Relaxed surfaces of CePt2Au3 (P6/mmm)

Miller indices refer to the conventional cell with roughly a = 5.5 Å, c = 4.6 Å. A slab's termination, or an adsorbate's site, needn't be the most stable one. Unless it was free, the lattice is the bulk crystal's, which may come from another functional.

A (11-20) slab (24 Au, 8 Ce and 16 Pt atoms, net moment 0.1 μB), relaxed in r2SCAN:
48
Lattice="9.1641 0 0 0 9.464 0 0 0 26.5522" pbc="T T F"
Au 2.431 1.38 7.968
Au 2.431 8.084 7.968
Au 2.271 4.732 9.003
Au 6.823 4.732 9.238
Pt 4.542 3.241 9.273
Pt 4.542 6.223 9.273
Pt 9.145 3.295 9.367
Pt 9.145 6.169 9.367
Ce 0.06 0 9.538
Ce 4.609 0 9.572
Au 6.855 2.17 10.241
Au 6.855 7.294 10.241
Au 2.271 2.392 10.515
Au 2.271 7.072 10.515
Ce 4.561 4.732 11.803
Pt 9.147 1.629 11.918
Pt 4.575 1.663 11.934
Ce -0.001 4.732 11.86
Pt 4.575 7.801 11.934
Pt 9.147 7.835 11.918
Au 2.294 0 11.952
Au 6.864 0 11.989
Au 6.862 2.427 13.199
Au 6.862 7.037 13.199
Au 2.279 2.305 13.353
Au 2.279 7.159 13.353
Pt 4.565 3.103 14.634
Pt 9.157 3.069 14.618
Au 2.282 4.732 14.563
Au 6.876 4.732 14.6
Pt 4.565 6.361 14.634
Pt 9.157 6.395 14.618
Ce 4.582 0 14.692
Ce 9.143 0 14.749
Au 6.853 2.34 16.037
Au 6.853 7.124 16.037
Au 2.273 2.562 16.311
Au 2.273 6.902 16.311
Ce 0.027 4.732 16.98
Ce 4.642 4.732 17.014
Pt 4.563 1.437 17.185
Pt 4.563 8.027 17.185
Au 2.241 0 17.314
Pt 9.124 1.491 17.279
Pt 9.124 7.973 17.279
Au 6.853 0 17.55
Au 7.013 3.352 18.585
Au 7.013 6.112 18.585

A (11-20) slab with H added as an adsorbate (24 Au, 8 Ce, 1 H and 16 Pt atoms, net moment 0.1 μB), relaxed in r2SCAN with the first 26 atoms held:
49
Lattice="9.1641 0 0 0 9.464 0 0 0 26.5522" pbc="T T F"
Au 2.431 1.38 6.718
Au 2.431 8.084 6.718
Au 2.271 4.732 7.753
Pt 4.542 3.241 8.023
Au 6.823 4.732 7.988
Pt 4.542 6.223 8.023
Pt 9.145 3.295 8.117
Pt 9.145 6.169 8.117
Ce 0.06 0 8.288
Ce 4.609 0 8.322
Au 6.855 2.17 8.991
Au 6.855 7.294 8.991
Au 2.271 2.392 9.265
Au 2.271 7.072 9.265
Ce -0.001 4.732 10.61
Ce 4.561 4.732 10.553
Au 2.294 0 10.702
Au 6.864 0 10.739
Pt 9.147 1.629 10.668
Pt 4.575 1.663 10.684
Pt 4.575 7.801 10.684
Pt 9.147 7.835 10.668
Au 6.862 2.427 11.949
Au 6.862 7.037 11.949
Au 2.279 2.305 12.103
Au 2.279 7.159 12.103
Au 2.254 4.724 13.303
Au 6.881 4.723 13.336
Pt 4.555 6.336 13.349
Ce 4.585 0.002 13.431
Ce 9.152 0.004 13.405
Pt 4.571 3.116 13.391
Pt 9.162 6.399 13.419
Pt 9.147 3.049 13.471
Au 6.845 7.152 14.706
Au 6.851 2.462 14.944
Au 2.277 6.897 15.03
Au 2.277 2.58 15.055
Ce 4.598 4.793 15.759
Ce 9.112 4.792 15.792
Pt 4.562 1.43 15.874
Pt 9.145 1.425 15.948
Pt 4.574 7.952 15.994
Pt 9.125 7.999 15.997
Au 2.31 9.444 16.038
Au 6.805 9.454 16.299
H 0.019 0.028 16.977
Au 6.795 6.469 17.323
Au 6.862 3.72 17.482

A (11-20) slab with H added as an adsorbate (24 Au, 8 Ce, 1 H and 16 Pt atoms, net moment 0.1 μB), relaxed in r2SCAN with the first 26 atoms held:
49
Lattice="9.1641 0 0 0 9.464 0 0 0 26.5522" pbc="T T F"
Au 2.431 1.38 6.718
Au 2.431 8.084 6.718
Au 2.271 4.732 7.753
Pt 4.542 3.241 8.023
Au 6.823 4.732 7.988
Pt 4.542 6.223 8.023
Pt 9.145 3.295 8.117
Pt 9.145 6.169 8.117
Ce 0.06 0 8.288
Ce 4.609 0 8.322
Au 6.855 2.17 8.991
Au 6.855 7.294 8.991
Au 2.271 2.392 9.265
Au 2.271 7.072 9.265
Ce -0.001 4.732 10.61
Ce 4.561 4.732 10.553
Au 2.294 0 10.702
Au 6.864 0 10.739
Pt 9.147 1.629 10.668
Pt 4.575 1.663 10.684
Pt 4.575 7.801 10.684
Pt 9.147 7.835 10.668
Au 6.862 2.427 11.949
Au 6.862 7.037 11.949
Au 2.279 2.305 12.103
Au 2.279 7.159 12.103
Pt 9.16 3.102 13.343
Au 2.252 4.741 13.317
Au 6.888 4.745 13.339
Ce 4.596 0.009 13.447
Ce 9.158 0.031 13.428
Pt 4.567 3.129 13.371
Pt 4.555 6.344 13.36
Pt 9.154 6.472 13.513
Au 6.85 2.334 14.754
Au 6.817 7.095 14.827
Au 2.321 2.54 15.024
Au 2.284 6.881 15.079
Ce 9.144 4.593 15.774
Ce 4.607 4.774 15.754
Pt 9.145 1.452 15.907
Pt 4.561 8.049 15.914
Pt 4.592 1.453 16.003
Pt 9.114 7.841 16.114
Au 2.25 9.457 16.066
Au 6.88 0 16.297
Au 6.675 3.247 17.332
Au 7.073 5.984 17.371
H 0.262 8.543 17.475

A (11-20) slab with H added as an adsorbate (24 Au, 8 Ce, 1 H and 16 Pt atoms, net moment 3.7 μB), relaxed in r2SCAN with the first 26 atoms held:
49
Lattice="9.1641 0 0 0 9.464 0 0 0 26.5522" pbc="T T F"
Au 2.431 1.38 6.718
Au 2.431 8.084 6.718
Au 2.271 4.732 7.753
Pt 4.542 3.241 8.023
Au 6.823 4.732 7.988
Pt 4.542 6.223 8.023
Pt 9.145 3.295 8.117
Pt 9.145 6.169 8.117
Ce 0.06 0 8.288
Ce 4.609 0 8.322
Au 6.855 2.17 8.991
Au 6.855 7.294 8.991
Au 2.271 2.392 9.265
Au 2.271 7.072 9.265
Ce -0.001 4.732 10.61
Ce 4.561 4.732 10.553
Au 2.294 0 10.702
Au 6.864 0 10.739
Pt 9.147 1.629 10.668
Pt 4.575 1.663 10.684
Pt 4.575 7.801 10.684
Pt 9.147 7.835 10.668
Au 6.862 2.427 11.949
Au 6.862 7.037 11.949
Au 2.279 2.305 12.103
Au 2.279 7.159 12.103
Pt 4.56 3.108 13.405
Pt 9.16 3.093 13.4
Au 2.273 4.732 13.359
Au 6.864 4.732 13.4
Pt 4.56 6.356 13.405
Pt 9.16 6.371 13.4
Ce 0.009 0 13.46
Ce 4.557 0 13.453
Au 6.858 2.204 14.688
Au 6.858 7.26 14.688
Au 2.276 2.564 15.076
Au 2.276 6.9 15.076
Ce 4.646 4.732 15.805
Ce 9.053 4.732 15.817
Au 2.273 0 16.044
Pt 4.585 1.465 16.003
Pt 9.13 1.475 16.009
Pt 4.585 7.999 16.003
Pt 9.13 7.989 16.009
Au 6.861 0 16.483
Au 6.851 2.954 17.298
Au 6.851 6.51 17.298
H 6.852 4.732 17.763

A (11-20) slab (24 Au, 8 Ce and 16 Pt atoms, net moment 0.1 μB), relaxed in r2SCAN with the first 26 atoms held:
48
Lattice="9.1641 0 0 0 9.464 0 0 0 26.5522" pbc="T T F"
Au 2.431 1.38 6.718
Au 2.431 8.084 6.718
Au 2.271 4.732 7.753
Pt 4.542 3.241 8.023
Au 6.823 4.732 7.988
Pt 4.542 6.223 8.023
Pt 9.145 3.295 8.117
Pt 9.145 6.169 8.117
Ce 0.06 0 8.288
Ce 4.609 0 8.322
Au 6.855 2.17 8.991
Au 6.855 7.294 8.991
Au 2.271 2.392 9.265
Au 2.271 7.072 9.265
Ce -0.001 4.732 10.61
Ce 4.561 4.732 10.553
Au 2.294 0 10.702
Au 6.864 0 10.739
Pt 9.147 1.629 10.668
Pt 4.575 1.663 10.684
Pt 4.575 7.801 10.684
Pt 9.147 7.835 10.668
Au 6.862 2.427 11.949
Au 6.862 7.037 11.949
Au 2.279 2.305 12.103
Au 2.279 7.159 12.103
Au 2.274 4.721 13.324
Ce 9.147 0.008 13.434
Pt 4.576 3.102 13.413
Pt 9.144 3.089 13.408
Au 6.864 4.721 13.354
Pt 4.558 6.342 13.359
Pt 9.163 6.363 13.362
Ce 4.588 9.46 13.421
Au 6.859 7.175 14.689
Au 6.861 2.46 14.97
Au 2.281 6.899 15.034
Au 2.278 2.565 15.057
Ce 4.609 4.811 15.769
Ce 9.113 4.807 15.763
Pt 4.566 1.381 15.858
Pt 9.154 1.386 15.874
Pt 4.588 7.964 15.999
Pt 9.136 7.957 16.008
Au 2.277 9.429 16.038
Au 6.862 9.448 16.305
Au 6.868 6.549 17.318
Au 6.862 3.806 17.507

A (11-20) slab with CO added as an adsorbate (24 Au, 1 C, 8 Ce, 1 O and 16 Pt atoms), relaxed in r2SCAN with the first 26 atoms held:
50
Lattice="9.1641 0 0 0 9.464 0 0 0 26.5522" pbc="T T F"
Au 2.431 1.38 6.718
Au 2.431 8.084 6.718
Au 2.271 4.732 7.753
Pt 4.542 3.241 8.023
Au 6.823 4.732 7.988
Pt 4.542 6.223 8.023
Pt 9.145 3.295 8.117
Pt 9.145 6.169 8.117
Ce 0.06 0 8.288
Ce 4.609 0 8.322
Au 6.855 2.17 8.991
Au 6.855 7.294 8.991
Au 2.271 2.392 9.265
Au 2.271 7.072 9.265
Ce -0.001 4.732 10.61
Ce 4.561 4.732 10.553
Au 2.294 0 10.702
Au 6.864 0 10.739
Pt 9.147 1.629 10.668
Pt 4.575 1.663 10.684
Pt 4.575 7.801 10.684
Pt 9.147 7.835 10.668
Au 6.862 2.427 11.949
Au 6.862 7.037 11.949
Au 2.279 2.305 12.103
Au 2.279 7.159 12.103
Au 2.236 4.735 13.297
Au 6.89 4.734 13.324
Ce 4.59 0.013 13.447
Pt 4.558 3.134 13.356
Pt 4.559 6.347 13.362
Ce 9.148 9.453 13.371
Pt 9.162 3.016 13.453
Pt 9.15 6.442 13.477
Au 6.859 2.35 14.767
Au 6.852 7.079 14.825
Au 2.26 2.576 15.043
Au 2.244 6.887 15.051
Ce 4.563 4.745 15.746
Ce 9.087 4.695 15.805
Pt 4.559 7.95 15.914
Au 2.35 0.008 16.023
Pt 4.572 1.554 15.97
Pt 9.128 1.446 16.052
Pt 9.121 7.995 16.07
Au 6.751 0.003 16.291
Au 6.715 3.265 17.34
Au 6.844 6.02 17.384
C 0.062 9.454 17.454
O 0.141 0 18.627

A (11-20) slab with CO added as an adsorbate (24 Au, 1 C, 8 Ce, 1 O and 16 Pt atoms, net moment 0.1 μB), relaxed in r2SCAN with the first 26 atoms held:
50
Lattice="9.1641 0 0 0 9.464 0 0 0 26.5522" pbc="T T F"
Au 2.431 1.38 6.718
Au 2.431 8.084 6.718
Au 2.271 4.732 7.753
Pt 4.542 3.241 8.023
Au 6.823 4.732 7.988
Pt 4.542 6.223 8.023
Pt 9.145 3.295 8.117
Pt 9.145 6.169 8.117
Ce 0.06 0 8.288
Ce 4.609 0 8.322
Au 6.855 2.17 8.991
Au 6.855 7.294 8.991
Au 2.271 2.392 9.265
Au 2.271 7.072 9.265
Ce -0.001 4.732 10.61
Ce 4.561 4.732 10.553
Au 2.294 0 10.702
Au 6.864 0 10.739
Pt 9.147 1.629 10.668
Pt 4.575 1.663 10.684
Pt 4.575 7.801 10.684
Pt 9.147 7.835 10.668
Au 6.862 2.427 11.949
Au 6.862 7.037 11.949
Au 2.279 2.305 12.103
Au 2.279 7.159 12.103
Pt 9.151 3.084 13.348
Au 2.261 4.742 13.335
Ce 4.592 0.029 13.427
Pt 4.56 3.14 13.368
Au 6.866 4.747 13.364
Pt 4.578 6.381 13.386
Ce 9.139 9.444 13.396
Pt 9.157 6.407 13.454
Au 6.849 2.321 14.748
Au 6.939 7.113 14.874
Au 2.284 2.538 15.027
Au 2.189 6.915 15.056
Ce 4.576 4.798 15.748
Pt 9.134 1.328 15.841
Ce 9.118 4.579 15.776
Pt 4.553 8.013 15.839
Pt 4.567 1.475 15.988
Au 2.254 9.44 16.028
Au 6.835 9.457 16.279
Pt 8.993 7.68 16.599
Au 6.536 3.161 17.333
Au 7.042 5.827 17.456
C 0.731 7.626 18.207
O 1.253 7.599 19.228
